Relaxed structures: TiAl3

In TiAl3, one Al atom in 24 was replaced by Nb or Re. All runs used one cell of 32 atoms, in which the atoms and the lattice relaxed.

Nb substituting for Al in TiAl3 (Pm-3m), 1 in 24, relaxed in r2SCAN:
{"group": "P4/mmm", "cell": {"a": 7.901, "c": 8.022}, "sites": [["Al", "1b", 0, 0, 0.5], ["Al", "1c", 0.5, 0.5, 0], ["Al", "1d", 0.5, 0.5, 0.5], ["Al", "2e", 0, 0.5, 0.5], ["Al", "2f", 0, 0.5, 0], ["Al", "8s", 0, 0.2453, 0.2484], ["Al", "8t", 0.2475, 0.5, 0.2516], ["Nb", "1a", 0, 0, 0], ["Ti", "4j", 0.256, 0.256, 0], ["Ti", "4k", 0.2522, 0.2522, 0.5]]}

Nb substituting for Al in TiAl3 (Pm-3m), 1 in 24, relaxed in PBEsol:
{"group": "P4/mmm", "cell": {"a": 7.883, "c": 7.999}, "sites": [["Al", "1b", 0, 0, 0.5], ["Al", "1c", 0.5, 0.5, 0], ["Al", "1d", 0.5, 0.5, 0.5], ["Al", "2e", 0, 0.5, 0.5], ["Al", "2f", 0, 0.5, 0], ["Al", "8s", 0, 0.2452, 0.2478], ["Al", "8t", 0.2474, 0.5, 0.2512], ["Nb", "1a", 0, 0, 0], ["Ti", "4j", 0.2557, 0.2557, 0], ["Ti", "4k", 0.2524, 0.2524, 0.5]]}

Nb substituting for Al in TiAl3 (Pm-3m), 1 in 24, relaxed in r2SCAN+SOC:
{"group": "P4/mmm", "cell": {"a": 7.902, "c": 8.02}, "sites": [["Al", "1b", 0, 0, 0.5], ["Al", "1c", 0.5, 0.5, 0], ["Al", "1d", 0.5, 0.5, 0.5], ["Al", "2e", 0, 0.5, 0.5], ["Al", "2f", 0, 0.5, 0], ["Al", "8s", 0, 0.2453, 0.2483], ["Al", "8t", 0.2474, 0.5, 0.2516], ["Nb", "1a", 0, 0, 0], ["Ti", "4j", 0.2561, 0.2561, 0], ["Ti", "4k", 0.2521, 0.2521, 0.5]]}

Nb substituting for Al in TiAl3 (Pm-3m), 1 in 24, relaxed in HSE06:
{"group": "P4/mmm", "cell": {"a": 7.898, "c": 8.027}, "sites": [["Al", "1b", 0, 0, 0.5], ["Al", "1c", 0.5, 0.5, 0], ["Al", "1d", 0.5, 0.5, 0.5], ["Al", "2e", 0, 0.5, 0.5], ["Al", "2f", 0, 0.5, 0], ["Al", "8s", 0, 0.244, 0.2478], ["Al", "8t", 0.2474, 0.5, 0.2518], ["Nb", "1a", 0, 0, 0], ["Ti", "4j", 0.2561, 0.2561, 0], ["Ti", "4k", 0.252, 0.252, 0.5]]}

Re substituting for Al in TiAl3 (Pm-3m), 1 in 24, relaxed in r2SCAN:
{"group": "P4/mmm", "cell": {"a": 7.894, "c": 7.915}, "sites": [["Al", "1b", 0, 0, 0.5], ["Al", "1c", 0.5, 0.5, 0], ["Al", "1d", 0.5, 0.5, 0.5], ["Al", "2e", 0, 0.5, 0.5], ["Al", "2f", 0, 0.5, 0], ["Al", "8s", 0, 0.2425, 0.2427], ["Al", "8t", 0.2461, 0.5, 0.2491], ["Re", "1a", 0, 0, 0], ["Ti", "4j", 0.2533, 0.2533, 0], ["Ti", "4k", 0.2506, 0.2506, 0.5]]}

Re substituting for Al in TiAl3 (Pm-3m), 1 in 24, relaxed in PBEsol:
{"group": "P4/mmm", "cell": {"a": 7.881, "c": 7.89}, "sites": [["Al", "1b", 0, 0, 0.5], ["Al", "1c", 0.5, 0.5, 0], ["Al", "1d", 0.5, 0.5, 0.5], ["Al", "2e", 0, 0.5, 0.5], ["Al", "2f", 0, 0.5, 0], ["Al", "8s", 0, 0.2423, 0.2421], ["Al", "8t", 0.2462, 0.5, 0.2492], ["Re", "1a", 0, 0, 0], ["Ti", "4j", 0.2538, 0.2538, 0], ["Ti", "4k", 0.2507, 0.2507, 0.5]]}

Re substituting for Al in TiAl3 (Pm-3m), 1 in 24, relaxed in r2SCAN+SOC:
{"group": "P4/mmm", "cell": {"a": 7.894, "c": 7.914}, "sites": [["Al", "1b", 0, 0, 0.5], ["Al", "1c", 0.5, 0.5, 0], ["Al", "1d", 0.5, 0.5, 0.5], ["Al", "2e", 0, 0.5, 0.5], ["Al", "2f", 0, 0.5, 0], ["Al", "8s", 0, 0.2425, 0.2427], ["Al", "8t", 0.246, 0.5, 0.2491], ["Re", "1a", 0, 0, 0], ["Ti", "4j", 0.2535, 0.2535, 0], ["Ti", "4k", 0.2507, 0.2507, 0.5]]}

Re substituting for Al in TiAl3 (Pm-3m), 1 in 24, relaxed in HSE06:
{"group": "P4/mmm", "cell": {"a": 7.894, "c": 7.911}, "sites": [["Al", "1b", 0, 0, 0.5], ["Al", "1c", 0.5, 0.5, 0], ["Al", "1d", 0.5, 0.5, 0.5], ["Al", "2e", 0, 0.5, 0.5], ["Al", "2f", 0, 0.5, 0], ["Al", "8s", 0, 0.2419, 0.2415], ["Al", "8t", 0.2456, 0.5, 0.2488], ["Re", "1a", 0, 0, 0], ["Ti", "4j", 0.2531, 0.2531, 0], ["Ti", "4k", 0.2506, 0.2506, 0.5]]}
